Relaxed structures: P63/mmc Hf(10-11) on I-42m Cu2ZnSiTe4(103)

7 cells of Hf(10-11) on 2 of Cu2ZnSiTe4(103), with [2-1-1-3] along [010]; the film is strained by +0.1% and −0.2% in the plane and +0.1% along its normal. The learned potential PET-MAD placed the film on the substrate, for up to three pairs of terminations. DFT then relaxed up to 6 Å on each side of the interface, with the rest of the substrate held and the rest of the film rigid, and the same atoms of each slab alone.

The interface (Cu28Hf70Si14Te56Zn14), relaxed in r2SCAN+rVV10:
182
Lattice="5.952 0 0 0 21.4279 0 0 0 48" pbc="T T F"
Te 1.497 1.94 7.35
Te 4.473 12.654 7.35
Te 4.434 8.524 7.934
Te 1.458 19.238 7.934
Si 0.513 0.008 8.41
Si 3.489 10.722 8.41
Te 4.712 4.541 8.885
Te 1.736 15.255 8.885
Cu 3.385 6.648 9.209
Cu 0.409 17.362 9.209
Zn 3.067 2.552 9.388
Zn 0.091 13.266 9.388
Te 4.45 0.246 9.848
Te 1.474 10.96 9.848
Cu 5.76 8.975 10.096
Cu 2.784 19.688 10.096
Te 1.369 6.98 10.628
Te 4.345 17.694 10.628
Si 0.005 4.864 11.041
Si 2.981 15.578 11.041
Te 1.468 2.835 11.526
Te 4.444 13.549 11.526
Cu 5.948 0.776 11.857
Cu 2.972 11.49 11.857
Te 4.486 9.479 12.278
Te 1.51 20.193 12.278
Zn 2.976 7.342 12.7
Zn 0 18.056 12.7
Te 4.512 5.213 13.131
Te 1.536 15.927 13.131
Cu 2.976 3.225 13.523
Cu 0 13.939 13.523
Te 4.416 1.158 13.862
Te 1.44 11.871 13.862
Si 0 9.822 14.346
Si 2.976 20.536 14.346
Te 1.44 7.773 14.829
Te 4.416 18.487 14.829
Cu 0 5.705 15.168
Cu 2.976 16.419 15.168
Te 1.536 3.717 15.56
Te 4.512 14.431 15.56
Zn 0 1.588 15.991
Zn 2.976 12.302 15.991
Te 4.512 10.173 16.422
Te 1.536 20.887 16.422
Cu 2.976 8.185 16.813
Cu 0 18.899 16.813
Te 4.416 6.118 17.152
Te 1.44 16.831 17.152
Si 2.976 4.068 17.636
Si 0 14.782 17.636
Te 4.416 2.019 18.12
Te 1.44 12.733 18.12
Cu 0 10.665 18.458
Cu 2.976 21.379 18.458
Te 1.536 8.677 18.85
Te 4.512 19.391 18.85
Zn 0 6.548 19.281
Zn 2.976 17.262 19.281
Te 1.536 4.419 19.712
Te 4.512 15.133 19.712
Cu 0 2.431 20.104
Cu 2.976 13.145 20.104
Te 1.44 0.363 20.442
Te 4.416 11.077 20.442
Si 2.976 9.028 20.926
Si 0 19.742 20.926
Te 4.416 6.979 21.41
Te 1.44 17.693 21.41
Cu 2.976 4.911 21.749
Cu 0 15.625 21.749
Te 4.512 2.923 22.14
Te 1.536 13.637 22.14
Zn 2.976 0.794 22.571
Zn 0 11.508 22.571
Te 1.536 9.379 23.002
Te 4.512 20.093 23.002
Cu 0 7.391 23.394
Cu 2.976 18.105 23.394
Te 1.44 5.323 23.733
Te 4.416 16.037 23.733
Si 0 3.274 24.216
Si 2.976 13.988 24.216
Te 1.312 1.157 24.616
Te 4.457 11.974 24.625
Cu 3.234 9.787 24.817
Cu 0.022 20.427 25.068
Te 1.653 18.562 25.547
Te 4.609 7.845 25.592
Zn 0.195 16.463 25.703
Zn 2.833 5.895 25.979
Te 4.407 3.64 26.28
Te 1.674 14.355 26.366
Cu 2.879 1.65 26.463
Cu 0.147 12.377 26.478
Te 1.517 10.259 26.601
Te 4.144 20.94 26.808
Si 5.95 8.597 27.857
Cu 2.928 18.875 27.884
Te 0.851 6.015 28.093
Zn 5.051 1.828 28.499
Te 4.675 12.09 28.618
Te 5.517 16.623 28.604
Te 1.813 2.292 28.725
Cu 4.969 4.351 28.777
Zn 1.935 11.607 28.808
Cu 2.664 14.345 28.815
Te 0.801 20.24 28.89
Si 2.861 16.834 28.954
Te 3.295 8.241 29.072
Cu 2.688 4.844 29.539
Hf 3.472 21.229 29.579
Hf 5.494 9.511 30.457
Hf 5.103 18.776 30.726
Hf 3.752 2.739 30.832
Hf 4.581 6.249 30.796
Hf 1.2 15.468 30.758
Hf 0.374 12.386 30.919
Hf 2.219 18.615 30.871
Hf 0.263 0.778 30.982
Hf 0.668 3.87 31.06
Hf 1.519 6.969 31.054
Hf 3.273 12.941 31.099
Hf 4.108 15.883 31.14
Hf 2.425 9.952 31.219
Hf 4.058 20.925 32.809
Hf 2.953 4.854 33.013
Hf 4.635 11.028 33.133
Hf 0.375 17.13 33.1
Hf 2.081 1.859 33.197
Hf 3.694 7.873 33.175
Hf 5.45 14.059 33.166
Hf 1.088 20.13 33.211
Hf 0.694 8.717 33.448
Hf 5.06 2.556 33.484
Hf 5.909 5.657 33.495
Hf 2.45 14.829 33.521
Hf 3.354 17.932 33.499
Hf 1.625 11.801 33.58
Hf 0.343 0.608 35.527
Hf 1.193 3.669 35.527
Hf 2.043 6.731 35.527
Hf 2.894 9.792 35.527
Hf 3.744 12.853 35.527
Hf 4.594 15.914 35.527
Hf 5.444 18.975 35.527
Hf 3.318 1.433 35.93
Hf 4.168 4.494 35.93
Hf 5.019 7.555 35.93
Hf 5.869 10.616 35.93
Hf 0.767 13.677 35.93
Hf 1.617 16.738 35.93
Hf 2.468 19.799 35.93
Hf 5.464 2.484 37.944
Hf 0.363 5.545 37.944
Hf 1.213 8.606 37.944
Hf 2.063 11.667 37.944
Hf 2.913 14.728 37.944
Hf 3.764 17.789 37.944
Hf 4.614 20.851 37.944
Hf 1.634 0.258 38.42
Hf 2.485 3.319 38.42
Hf 3.335 6.38 38.42
Hf 4.185 9.441 38.42
Hf 5.035 12.502 38.42
Hf 5.886 15.563 38.42
Hf 0.784 18.624 38.42
Hf 3.869 1.278 40.304
Hf 4.719 4.339 40.304
Hf 5.57 7.4 40.304
Hf 0.468 10.461 40.304
Hf 1.318 13.522 40.304
Hf 2.168 16.583 40.304
Hf 3.019 19.645 40.304
Hf 0.83 2.13 40.671
Hf 1.68 5.191 40.671
Hf 2.53 8.252 40.671
Hf 3.38 11.313 40.671
Hf 4.231 14.375 40.671
Hf 5.081 17.436 40.671
Hf 5.931 20.497 40.671

The strained slab of P63/mmc Hf(10-11) alone (Hf70), relaxed in r2SCAN+rVV10:
70
Lattice="5.952 0 0 0 21.4279 0 0 0 23.04" pbc="T T F"
Hf 3.761 2.955 6.565
Hf 4.611 6.016 6.565
Hf 5.462 9.077 6.565
Hf 0.36 12.138 6.565
Hf 1.21 15.199 6.565
Hf 2.06 18.26 6.565
Hf 2.911 21.322 6.565
Hf 5.825 0.732 6.957
Hf 0.724 3.793 6.957
Hf 1.574 6.854 6.957
Hf 2.425 9.915 6.957
Hf 3.275 12.976 6.957
Hf 4.125 16.037 6.957
Hf 4.975 19.099 6.957
Hf 2.103 1.765 8.876
Hf 2.953 4.826 8.876
Hf 3.803 7.887 8.876
Hf 4.654 10.948 8.876
Hf 5.504 14.01 8.876
Hf 0.402 17.071 8.876
Hf 1.252 20.132 8.876
Hf 5.061 2.594 9.285
Hf 5.911 5.655 9.285
Hf 0.809 8.716 9.285
Hf 1.659 11.778 9.285
Hf 2.51 14.839 9.285
Hf 3.36 17.9 9.285
Hf 4.21 20.961 9.285
Hf 0.361 0.597 11.315
Hf 1.211 3.658 11.315
Hf 2.062 6.719 11.315
Hf 2.912 9.78 11.315
Hf 3.762 12.841 11.315
Hf 4.612 15.902 11.315
Hf 5.463 18.963 11.315
Hf 3.336 1.421 11.718
Hf 4.187 4.482 11.718
Hf 5.037 7.543 11.718
Hf 5.887 10.604 11.718
Hf 0.785 13.666 11.718
Hf 1.636 16.727 11.718
Hf 2.486 19.788 11.718
Hf 5.483 2.472 13.731
Hf 0.381 5.533 13.731
Hf 1.231 8.594 13.731
Hf 2.081 11.656 13.731
Hf 2.932 14.717 13.731
Hf 3.782 17.778 13.731
Hf 4.632 20.839 13.731
Hf 1.653 0.246 14.208
Hf 2.503 3.307 14.208
Hf 3.353 6.368 14.208
Hf 4.203 9.429 14.208
Hf 5.054 12.49 14.208
Hf 5.904 15.552 14.208
Hf 0.802 18.613 14.208
Hf 3.887 1.266 16.091
Hf 4.738 4.327 16.091
Hf 5.588 7.388 16.091
Hf 0.486 10.45 16.091
Hf 1.336 13.511 16.091
Hf 2.187 16.572 16.091
Hf 3.037 19.633 16.091
Hf 0.848 2.118 16.459
Hf 1.698 5.18 16.459
Hf 2.548 8.241 16.459
Hf 3.399 11.302 16.459
Hf 4.249 14.363 16.459
Hf 5.099 17.424 16.459
Hf 5.949 20.485 16.459

The interface (Cu28Hf70Si14Te56Zn14), relaxed in r2SCAN+rVV10:
182
Lattice="5.952 0 0 0 21.4279 0 0 0 48" pbc="T T F"
Te 1.929 10.177 7.209
Te 4.905 20.891 7.209
Te 1.779 5.977 7.646
Te 4.755 16.691 7.646
Cu 3.163 0.983 7.902
Cu 0.187 11.697 7.902
Zn 0.616 8.129 8.294
Zn 3.592 18.843 8.294
Te 1.34 2.143 8.972
Te 4.316 12.857 8.972
Cu 0.367 4.568 9.054
Cu 3.343 15.282 9.054
Si 3.092 10.651 9.402
Si 0.116 21.365 9.402
Te 4.432 8.517 9.844
Te 1.456 19.231 9.844
Cu 2.692 6.523 9.967
Cu 5.668 17.237 9.967
Te 4.421 4.61 10.647
Te 1.445 15.324 10.647
Zn 3.01 2.4 11.027
Zn 0.034 13.114 11.027
Te 4.522 0.25 11.434
Te 1.546 10.964 11.434
Cu 0.004 8.958 11.836
Cu 2.98 19.672 11.836
Te 1.455 6.899 12.193
Te 4.431 17.613 12.193
Si 0 4.862 12.668
Si 2.976 15.576 12.668
Te 1.44 2.813 13.152
Te 4.416 13.527 13.152
Cu 0 0.745 13.491
Cu 2.976 11.459 13.491
Te 4.512 9.471 13.883
Te 1.536 20.185 13.883
Zn 2.976 7.342 14.314
Zn 0 18.056 14.314
Te 4.512 5.213 14.745
Te 1.536 15.927 14.745
Cu 2.976 3.225 15.136
Cu 0 13.939 15.136
Te 4.416 1.158 15.475
Te 1.44 11.871 15.475
Si 0 9.822 15.959
Si 2.976 20.536 15.959
Te 1.44 7.773 16.443
Te 4.416 18.487 16.443
Cu 0 5.705 16.781
Cu 2.976 16.419 16.781
Te 1.536 3.717 17.173
Te 4.512 14.431 17.173
Zn 0 1.588 17.604
Zn 2.976 12.302 17.604
Te 4.512 10.173 18.035
Te 1.536 20.887 18.035
Cu 2.976 8.185 18.426
Cu 0 18.899 18.426
Te 4.416 6.118 18.765
Te 1.44 16.831 18.765
Si 2.976 4.068 19.249
Si 0 14.782 19.249
Te 4.416 2.019 19.733
Te 1.44 12.733 19.733
Cu 0 10.665 20.072
Cu 2.976 21.379 20.072
Te 1.536 8.677 20.463
Te 4.512 19.391 20.463
Zn 0 6.548 20.894
Zn 2.976 17.262 20.894
Te 1.536 4.419 21.325
Te 4.512 15.133 21.325
Cu 0 2.431 21.717
Cu 2.976 13.145 21.717
Te 1.44 0.363 22.055
Te 4.416 11.077 22.055
Si 2.976 9.028 22.539
Si 0 19.742 22.539
Te 4.416 6.979 23.023
Te 1.44 17.693 23.023
Cu 2.976 4.911 23.362
Cu 0 15.625 23.362
Te 4.512 2.923 23.754
Te 1.536 13.637 23.754
Zn 2.926 0.893 24.193
Zn 0.069 11.513 24.154
Te 4.371 20.132 24.554
Te 1.609 9.418 24.702
Cu 2.943 18.065 25.036
Cu 5.928 7.465 25.053
Te 1.334 5.316 25.189
Te 4.253 15.899 25.239
Si 5.742 3.387 25.967
Si 2.8 13.858 26.105
Cu 5.95 20.863 26.338
Te 1.468 1.46 26.406
Te 4.756 12.031 26.403
Cu 3.271 9.959 26.645
Te 1.26 18.742 26.885
Zn 3.021 5.594 27.092
Te 4.457 7.731 27.185
Zn 5.639 16.721 27.208
Te 4.119 3.53 28.594
Te 2.14 11.288 28.681
Te 4.926 21.171 28.791
Te 0.775 14.939 28.921
Cu 2.003 1.986 29.001
Te 3.695 17.581 28.988
Te 1.219 5.694 29.156
Cu 5.292 11.838 29.217
Si 2.444 21.069 29.426
Hf 0.948 18.947 29.748
Hf 4.441 6.645 29.931
Si 5.935 8.715 30.074
Hf 3.71 9.807 30.707
Hf 3.081 13.047 30.76
Hf 5.784 3.768 30.915
Hf 0.62 0.549 31.015
Hf 2.187 16.289 31.047
Hf 3.633 1.499 31.123
Hf 3.974 19.561 31.136
Hf 5.214 16.587 31.236
Hf 2.776 4.389 31.289
Hf 0.872 10.741 31.292
Hf 0.087 13.637 31.344
Hf 1.836 7.437 31.372
Hf 5.512 8.644 33.082
Hf 0.327 18.671 33.068
Hf 4.654 11.657 33.21
Hf 3.829 14.664 33.19
Hf 1.408 2.437 33.256
Hf 0.615 5.464 33.303
Hf 2.302 20.937 33.272
Hf 3.237 17.702 33.364
Hf 3.619 6.289 33.491
Hf 5.25 0.15 33.638
Hf 4.394 3.22 33.629
Hf 2.585 9.382 33.632
Hf 1.724 12.455 33.627
Hf 0.881 15.56 33.636
Hf 3.096 1.267 35.632
Hf 2.245 4.328 35.632
Hf 1.395 7.389 35.632
Hf 0.545 10.45 35.632
Hf 5.646 13.512 35.632
Hf 4.796 16.573 35.632
Hf 3.946 19.634 35.632
Hf 0.12 2.091 36.035
Hf 5.222 5.153 36.035
Hf 4.372 8.214 36.035
Hf 3.521 11.275 36.035
Hf 2.671 14.336 36.035
Hf 1.821 17.397 36.035
Hf 0.971 20.458 36.035
Hf 4.776 0.081 38.048
Hf 3.926 3.143 38.048
Hf 3.076 6.204 38.048
Hf 2.226 9.265 38.048
Hf 1.375 12.326 38.048
Hf 0.525 15.387 38.048
Hf 5.627 18.448 38.048
Hf 1.804 0.916 38.525
Hf 0.954 3.977 38.525
Hf 0.104 7.039 38.525
Hf 5.205 10.1 38.525
Hf 4.355 13.161 38.525
Hf 3.505 16.222 38.525
Hf 2.654 19.283 38.525
Hf 5.521 1.937 40.408
Hf 4.671 4.998 40.408
Hf 3.821 8.059 40.408
Hf 2.971 11.12 40.408
Hf 2.12 14.181 40.408
Hf 1.27 17.242 40.408
Hf 0.42 20.303 40.408
Hf 2.609 2.789 40.776
Hf 1.758 5.85 40.776
Hf 0.908 8.911 40.776
Hf 0.058 11.972 40.776
Hf 5.16 15.033 40.776
Hf 4.309 18.095 40.776
Hf 3.459 21.156 40.776
